Relaxed structures: Fm-3m KCl(100) on P-3m1 CaCd2Sb2(10-11)

6 cells of KCl(100) on 3 of CaCd2Sb2(10-11), with [01-1] along [2-1-1-3]; the film is strained by +4.5% and −1.5% in the plane and −0.1% along its normal. The learned potential PET-MAD placed the film on the substrate, for up to three pairs of terminations. DFT then relaxed up to 6 Å on each side of the interface, with the rest of the substrate held and the rest of the film rigid, and the same atoms of each slab alone.

The interface (21 Ca, 42 Cd, 36 Cl, 36 K and 42 Sb atoms), relaxed in r2SCAN+rVV10:
177
Lattice="2.3329 8.5888 0 -13.9973 0 0 0 0 56" pbc="T T F"
Cd -9.334 2.027 7.554
Cd -4.668 2.027 7.554
Cd -0.002 2.027 7.554
Sb -11.668 3.577 7.667
Sb -7.002 3.577 7.667
Sb -2.336 3.577 7.667
Ca -9.336 5.715 8.24
Ca -4.671 5.715 8.24
Ca -0.005 5.715 8.24
Sb -11.67 7.912 8.279
Sb -7.005 7.912 8.279
Sb -2.339 7.912 8.279
Cd -11.67 0.673 9.28
Cd -7.004 0.673 9.28
Cd -2.338 0.673 9.28
Cd -11.662 3.91 10.519
Cd -6.996 3.91 10.519
Cd -2.33 3.91 10.519
Sb -9.331 5.421 11.362
Sb -4.666 5.421 11.362
Sb 0 5.421 11.362
Ca -11.665 7.671 11.634
Ca -6.999 7.671 11.634
Ca -2.333 7.671 11.634
Sb -11.664 1.3 12.025
Sb -6.999 1.3 12.025
Sb -2.333 1.3 12.025
Cd -9.332 2.829 12.736
Cd -4.666 2.829 12.736
Cd 0 2.829 12.736
Cd -9.332 5.829 14.189
Cd -4.666 5.829 14.189
Cd 0 5.829 14.189
Sb -11.664 7.358 14.901
Sb -6.999 7.358 14.901
Sb -2.333 7.358 14.901
Ca -11.664 0.985 15.245
Ca -6.999 0.985 15.245
Ca -2.333 0.985 15.245
Sb -9.332 3.201 15.59
Sb -4.666 3.201 15.59
Sb 0 3.201 15.59
Cd -11.664 4.73 16.302
Cd -6.999 4.73 16.302
Cd -2.333 4.73 16.302
Cd -11.664 7.73 17.755
Cd -6.999 7.73 17.755
Cd -2.333 7.73 17.755
Sb -11.664 0.67 18.466
Sb -6.999 0.67 18.466
Sb -2.333 0.67 18.466
Ca -9.332 2.886 18.811
Ca -4.666 2.886 18.811
Ca 0 2.886 18.811
Sb -11.664 5.102 19.156
Sb -6.999 5.102 19.156
Sb -2.333 5.102 19.156
Cd -9.332 6.631 19.867
Cd -4.666 6.631 19.867
Cd 0 6.631 19.867
Cd -11.664 1.042 21.32
Cd -6.999 1.042 21.32
Cd -2.333 1.042 21.32
Sb -9.332 2.571 22.032
Sb -4.666 2.571 22.032
Sb 0 2.571 22.032
Ca -11.664 4.787 22.377
Ca -6.999 4.787 22.377
Ca -2.333 4.787 22.377
Sb -9.332 7.003 22.722
Sb -4.666 7.003 22.722
Sb 0 7.003 22.722
Cd -11.664 8.532 23.433
Cd -6.999 8.532 23.433
Cd -2.333 8.532 23.433
Cd -9.332 2.943 24.886
Cd -4.666 2.943 24.886
Cd 0 2.943 24.886
Sb -7.002 4.507 25.536
Sb -2.342 4.482 25.541
Sb -11.668 4.462 25.586
Ca -9.324 6.71 25.968
Ca -4.664 6.716 25.957
Ca -0.005 6.681 25.969
Sb 0.016 0.313 26.241
Sb -9.312 0.322 26.294
Sb -4.645 0.289 26.28
Cd -6.956 1.866 26.882
Cd -2.331 1.852 26.906
Cd -11.646 1.845 27.017
Cd -11.688 5.124 28.337
Cd -2.336 5.074 28.299
Cd -6.977 5.164 28.302
Ca -0.073 0 29.343
Sb -9.351 6.503 29.342
Sb -4.661 6.474 29.3
Sb -0.05 6.363 29.385
Ca -9.22 0.15 29.64
Ca -4.693 0.044 29.65
Sb -2.311 2.191 29.709
Sb -6.901 2.342 29.668
Sb -11.622 2.151 29.846
Cd -9.294 3.744 29.807
Cd 0.045 3.635 30.137
Cd -4.546 3.815 30.183
Cl -9.122 0.681 32.539
Cl -2.648 8.467 32.517
K -11.073 4.485 32.785
K -1.221 5.741 32.832
K -9.558 8.223 32.845
K -5.355 6.666 32.871
Cl 1.586 7.291 32.92
K -2.281 1.363 33.041
K -6.724 2.568 33.045
Cl 0.247 3.075 33.031
Cl -3.951 4 32.998
Cl -8.143 5.319 33.087
K -9.329 1.226 35.928
K 0.387 2.729 36.04
Cl -10.88 4.116 35.959
Cl -1.198 5.634 35.985
Cl -5.408 6.983 35.99
K 1.566 7.008 36.005
Cl -9.703 8.433 35.981
K -2.711 8.424 35.983
Cl -2.345 1.277 36.076
Cl -6.597 2.625 36.07
K -3.884 4.121 36.064
K -8.155 5.544 36.068
Cl -9.326 1.267 39.127
K -2.327 1.267 39.127
K -6.604 2.699 39.127
Cl 0.394 2.699 39.127
K -10.881 4.13 39.127
Cl -3.883 4.13 39.127
Cl -8.16 5.562 39.127
K -1.161 5.562 39.127
K -5.438 6.993 39.127
Cl 1.561 6.993 39.127
K -9.715 8.425 39.127
Cl -2.716 8.425 39.127
K -9.326 1.267 42.244
Cl -2.327 1.267 42.244
Cl -6.604 2.699 42.244
K 0.394 2.699 42.244
Cl -10.881 4.13 42.244
K -3.883 4.13 42.244
K -8.16 5.562 42.244
Cl -1.161 5.562 42.244
Cl -5.438 6.993 42.244
K 1.561 6.993 42.244
Cl -9.715 8.425 42.244
K -2.716 8.425 42.244
Cl -9.322 1.274 45.361
K -2.321 1.274 45.362
K -6.598 2.705 45.362
Cl 0.399 2.705 45.361
K -10.875 4.137 45.362
Cl -3.879 4.137 45.361
Cl -8.155 5.568 45.361
K -1.155 5.568 45.362
K -5.432 7 45.362
Cl 1.565 7 45.361
K -9.709 8.431 45.362
Cl -2.712 8.431 45.361
K -9.327 1.273 48.444
K 0.393 2.704 48.444
K -3.884 4.136 48.444
K -8.161 5.567 48.444
K 1.56 6.999 48.444
K -2.717 8.43 48.444
Cl -2.328 1.274 48.472
Cl -6.605 2.705 48.472
Cl -10.882 4.137 48.472
Cl -1.162 5.569 48.472
Cl -5.439 7 48.472
Cl -9.716 8.431 48.472

The strained slab of Fm-3m KCl(100) alone (36 Cl and 36 K atoms), relaxed in r2SCAN+rVV10:
72
Lattice="2.3329 8.5888 0 -13.9973 0 0 0 0 28.8" pbc="T T F"
Cl -9.324 1.278 6.617
K -2.328 1.281 6.645
K -6.596 2.709 6.648
Cl 0.394 2.713 6.617
K -10.877 4.138 6.641
Cl -3.879 4.149 6.619
Cl -8.155 5.57 6.621
K -1.152 5.576 6.64
K -5.434 7.003 6.64
Cl 1.563 7.006 6.617
K -9.713 8.437 6.644
Cl -2.713 8.439 6.613
K -9.327 1.276 9.72
Cl -2.329 1.28 9.726
Cl -6.602 2.706 9.729
K 0.397 2.706 9.721
Cl -10.879 4.139 9.728
K -3.889 4.151 9.724
K -8.155 5.568 9.724
Cl -1.161 5.574 9.727
Cl -5.432 6.998 9.726
K 1.563 7.007 9.724
Cl -9.713 8.434 9.729
K -2.711 8.431 9.722
Cl -9.324 1.272 12.841
K -2.325 1.272 12.841
K -6.602 2.704 12.841
Cl 0.396 2.704 12.841
K -10.879 4.135 12.841
Cl -3.881 4.135 12.841
Cl -8.158 5.567 12.841
K -1.159 5.567 12.841
K -5.436 6.998 12.841
Cl 1.563 6.998 12.841
K -9.713 8.43 12.841
Cl -2.714 8.43 12.841
K -9.324 1.272 15.959
Cl -2.325 1.272 15.959
Cl -6.602 2.704 15.959
K 0.396 2.704 15.959
Cl -10.879 4.135 15.959
K -3.881 4.135 15.959
K -8.158 5.567 15.959
Cl -1.159 5.567 15.959
Cl -5.436 6.998 15.959
K 1.563 6.998 15.959
Cl -9.713 8.43 15.959
K -2.714 8.43 15.959
Cl -9.32 1.279 19.075
K -2.319 1.279 19.077
K -6.596 2.71 19.077
Cl 0.401 2.71 19.075
K -10.873 4.142 19.077
Cl -3.876 4.142 19.075
Cl -8.153 5.573 19.075
K -1.153 5.573 19.077
K -5.429 7.005 19.077
Cl 1.567 7.005 19.075
K -9.706 8.436 19.077
Cl -2.71 8.436 19.075
K -9.325 1.278 22.159
Cl -2.326 1.279 22.187
Cl -6.603 2.711 22.187
K 0.396 2.709 22.159
Cl -10.88 4.142 22.187
K -3.881 4.141 22.159
K -8.158 5.572 22.159
Cl -1.16 5.574 22.187
Cl -5.437 7.005 22.187
K 1.562 7.004 22.159
Cl -9.714 8.436 22.187
K -2.715 8.435 22.159
